Relaxed surfaces of IrSb (P63/mmc)

Miller indices refer to the conventional cell with roughly a = 4.1 Å, c = 5.6 Å. A slab's termination, or an adsorbate's site, needn't be the most stable one. Unless it was free, the lattice is the bulk crystal's, which may come from another functional.

A (10-10) slab (8 Ir and 8 Sb atoms), relaxed in r2SCAN+rVV10:
16
Lattice="4.0142 0 0 0 5.5452 0 0 0 27.0668" pbc="T T F"
Sb 0 4.159 7.249
Ir 2.007 2.788 8.471
Ir 2.007 5.53 8.471
Sb 0 1.386 9.431
Sb 2.007 4.159 10.675
Ir 0 0.014 11.799
Ir 0 2.759 11.799
Sb 2.007 1.386 12.962
Sb 0 4.159 14.104
Ir 2.007 2.786 15.268
Ir 2.007 5.531 15.268
Sb 0 1.386 16.392
Sb 2.007 4.159 17.636
Ir 0 0.015 18.596
Ir 0 2.757 18.596
Sb 2.007 1.386 19.817

A (20-21) slab (28 Ir and 28 Sb atoms), relaxed in r2SCAN+rVV10:
56
Lattice="8.0284 0 0 2.0071 11.6225 0 0 0 25.9304" pbc="T T F"
Sb 6.121 4.191 7.35
Sb 1.922 4.232 7.382
Ir 4.008 2.679 8.118
Ir 8.041 2.502 8.322
Sb 2.182 0.881 8.445
Sb 5.859 0.888 8.441
Sb 6.043 9.112 8.503
Sb 2.007 9.234 8.786
Ir 8.014 5.221 8.943
Ir 4.078 5.202 8.954
Ir 0.01 0.026 9.632
Ir 4.008 7.845 9.701
Ir 8.048 7.822 9.706
Ir 4.54 10.502 10.162
Ir 7.53 10.501 10.182
Sb 2.039 6.158 10.316
Sb 6.02 6.219 10.396
Sb 4.038 3.231 10.659
Sb 8.024 3.361 10.743
Ir 1.963 1.522 11.127
Ir 6.079 1.511 11.111
Sb 4.008 0.046 11.978
Sb 0.024 0.011 12.15
Ir 2.059 4.15 12.219
Ir 5.993 4.221 12.245
Sb 4.047 8.6 12.182
Sb 7.982 8.634 12.187
Ir 2.002 6.895 12.897
Ir 6.027 6.9 13.033
Sb 3.982 5.194 13.749
Sb 8.075 5.16 13.743
Ir 2.035 9.573 13.685
Ir 5.97 9.644 13.711
Sb 5.997 2.161 13.78
Sb 2.014 2.126 13.953
Ir 4.059 0.649 14.804
Ir 7.971 0.66 14.819
Sb 8.033 10.434 15.187
Sb 3.99 10.564 15.271
Sb 2.008 7.575 15.534
Sb 5.99 7.636 15.615
Ir 8.526 3.294 15.748
Ir 3.489 3.292 15.768
Ir 4.02 5.949 16.229
Ir 8.008 5.973 16.224
Ir 6.011 2.145 16.299
Ir 3.951 8.593 16.977
Ir 8.043 8.573 16.987
Sb 6.021 4.561 17.144
Sb 1.985 4.682 17.427
Sb 3.84 1.291 17.485
Sb 8.19 1.284 17.489
Ir 8.016 11.292 17.608
Ir 4.02 11.115 17.813
Sb 6.107 9.562 18.548
Sb 1.908 9.603 18.58

A (21-30) slab (16 Ir and 16 Sb atoms), relaxed in r2SCAN+rVV10:
32
Lattice="5.5452 0 0 0 10.6206 0 0 0 24.3937" pbc="T T F"
Sb 4.159 9.773 7.173
Sb 1.386 5.409 7.878
Ir 2.78 7.641 7.947
Ir 5.537 7.641 7.947
Sb 4.159 2.926 8.427
Ir 0.001 0.652 8.983
Ir 2.772 0.652 8.983
Sb 1.386 9.083 9.506
Sb 4.159 6.806 9.906
Ir 0.007 4.548 10.165
Ir 2.765 4.548 10.165
Sb 1.386 2.296 10.495
Sb 4.159 10.581 11.074
Ir 2.79 8.314 11.691
Ir 5.527 8.314 11.691
Sb 1.386 6.025 12.013
Sb 4.159 3.837 12.381
Ir 0.018 1.548 12.703
Ir 2.755 1.548 12.703
Sb 1.386 9.902 13.32
Sb 4.159 7.566 13.898
Ir 2.78 5.314 14.229
Ir 5.538 5.314 14.229
Sb 1.386 3.056 14.487
Sb 4.159 0.779 14.888
Ir 2.773 9.21 15.41
Ir 5.544 9.21 15.41
Sb 1.386 6.936 15.967
Ir 0.008 2.221 16.447
Ir 2.765 2.221 16.447
Sb 4.159 4.453 16.516
Sb 1.386 0.089 17.221

A (11-20) slab (14 Ir and 14 Sb atoms), relaxed in r2SCAN+rVV10:
28
Lattice="5.5452 0 0 0 6.9528 0 0 0 26.3626" pbc="T T F"
Sb 4.159 2.209 7.035
Sb 1.386 4.744 7.035
Ir 0 0 7.458
Ir 2.773 0 7.458
Ir 0 3.476 9.087
Ir 2.773 3.476 9.087
Sb 1.386 1.191 9.226
Sb 4.159 5.762 9.226
Sb 4.159 2.337 11.131
Sb 1.386 4.615 11.131
Ir 0 0 11.23
Ir 2.773 0 11.23
Sb 1.386 1.182 13.181
Ir 0 3.476 13.181
Ir 2.773 3.476 13.181
Sb 4.159 5.771 13.181
Ir 0 0 15.133
Ir 2.773 0 15.133
Sb 4.159 2.337 15.232
Sb 1.386 4.615 15.232
Sb 1.386 1.191 17.136
Sb 4.159 5.762 17.136
Ir 0 3.476 17.276
Ir 2.773 3.476 17.276
Ir 0 0 18.905
Ir 2.773 0 18.905
Sb 4.159 2.209 19.328
Sb 1.386 4.744 19.328
